Relaxed surfaces of NbZr4Ge3 (I4/mcm)

Miller indices refer to the conventional cell with roughly a = 10.6 Å, c = 5.4 Å. A slab's termination, or an adsorbate's site, needn't be the most stable one. Unless it was free, the lattice is the bulk crystal's, which may come from another functional.

A (310) slab (48 Ge, 16 Nb and 64 Zr atoms), relaxed in r2SCAN:
128
Lattice="10.6976 0 0 2.6744 16.8373 0 0 0 28.6206" pbc="T T F"
Ge 1.304 6.822 7.602
Ge 9.396 6.822 7.602
Zr 10.7 9.362 7.721
Zr 10.699 4.342 7.755
Ge 2.443 2.597 8.035
Ge 8.246 2.582 8.035
Ge 10.709 13.909 8.319
Ge 5.335 13.956 8.289
Zr 5.356 16.717 8.48
Zr 10.692 16.696 8.484
Zr 5.355 1.757 8.979
Zr 10.696 1.518 9.098
Zr 2.687 8.666 9.061
Zr 8.01 8.666 9.056
Zr 2.675 14.752 9.288
Zr 8.021 14.757 9.265
Zr 2.714 5.173 9.396
Zr 7.982 5.17 9.394
Nb 9.353 11.778 9.41
Nb 12.042 11.775 9.42
Nb 3.99 11.86 9.431
Nb 6.704 11.863 9.416
Zr 10.699 6.797 10.118
Zr 5.349 6.796 10.177
Ge 5.351 9.657 10.246
Ge 10.693 9.615 10.408
Ge 5.346 4.023 10.459
Ge 10.699 3.988 10.478
Ge 6.646 0.003 10.865
Zr 2.661 2.479 10.888
Zr 8.036 2.484 10.888
Ge 4.001 16.78 10.924
Ge 6.725 16.834 10.866
Ge 12.045 16.787 10.923
Zr 5.37 14.352 11.075
Zr 10.674 14.369 11.09
Ge 2.659 7.146 11.487
Ge 8.041 7.148 11.479
Ge 2.658 12.875 11.475
Ge 8.035 12.884 11.457
Zr 2.687 10.013 11.816
Zr 8.01 10.015 11.81
Zr 5.348 11.672 12.408
Zr 10.698 11.655 12.416
Zr 10.699 1.934 12.468
Zr 5.347 1.961 12.463
Nb 1.345 5.027 12.594
Nb 4.018 5.046 12.593
Nb 9.356 5.034 12.589
Nb 6.678 5.053 12.586
Zr 5.347 8.18 12.769
Zr 10.699 8.155 12.804
Zr 2.669 15.305 12.914
Zr 8.027 15.329 12.882
Zr 2.69 0.078 13.403
Zr 8.007 0.086 13.4
Ge 2.678 2.929 13.695
Ge 8.02 2.936 13.686
Ge 5.349 14.112 13.906
Ge 10.694 14.128 13.905
Zr 2.684 7.606 14.343
Zr 8.013 7.617 14.33
Ge 4.003 10.1 14.312
Ge 6.695 10.104 14.308
Ge 9.338 10.104 14.308
Ge 12.057 10.101 14.312
Zr 2.685 12.588 14.291
Zr 8.013 12.599 14.278
Ge 5.348 6.093 14.715
Ge 10.701 6.077 14.715
Ge 5.345 0.438 14.926
Ge 10.701 0.431 14.935
Zr 5.333 3.29 15.217
Zr 10.714 3.282 15.221
Zr 2.671 4.876 15.739
Zr 8.029 4.9 15.706
Zr 10.696 12.05 15.817
Zr 5.351 12.024 15.852
Nb 4.02 15.152 16.035
Nb 6.68 15.159 16.028
Nb 9.353 15.178 16.026
Nb 12.039 15.17 16.031
Zr 2.676 1.407 16.158
Zr 8.022 1.434 16.153
Zr 5.35 8.532 16.212
Zr 10.697 8.55 16.204
Zr 2.688 10.19 16.811
Zr 8.011 10.192 16.805
Ge 8.04 7.33 17.146
Ge 2.657 13.057 17.142
Ge 8.038 13.059 17.134
Ge 2.663 7.321 17.163
Zr 10.721 5.835 17.531
Zr 5.327 5.853 17.546
Zr 5.362 0.888 17.733
Zr 10.685 0.884 17.732
Ge 6.696 3.425 17.697
Ge 9.35 3.418 17.698
Ge 1.378 3.365 17.755
Ge 3.973 3.371 17.754
Ge 10.697 16.217 18.143
Ge 10.702 10.589 18.213
Ge 5.352 16.182 18.162
Ge 5.347 10.548 18.374
Zr 5.348 13.408 18.444
Zr 10.696 13.408 18.503
Nb 3.993 8.342 19.205
Nb 6.708 8.345 19.189
Nb 1.345 8.427 19.21
Nb 9.353 8.43 19.2
Zr 2.716 15.035 19.226
Zr 7.983 15.032 19.224
Zr 8.022 5.453 19.333
Zr 2.676 5.448 19.355
Zr 8.024 1.85 19.523
Zr 2.668 1.61 19.642
Zr 2.688 11.538 19.564
Zr 8.011 11.539 19.559
Zr 5.342 3.488 20.14
Zr 10.703 3.509 20.136
Ge 5.363 6.248 20.332
Ge 10.686 6.296 20.301
Ge 5.58 0.771 20.585
Ge 10.474 0.785 20.586
Zr 10.696 10.842 20.899
Zr 10.696 15.863 20.866
Ge 9.394 13.383 21.018
Ge 11.999 13.383 21.018
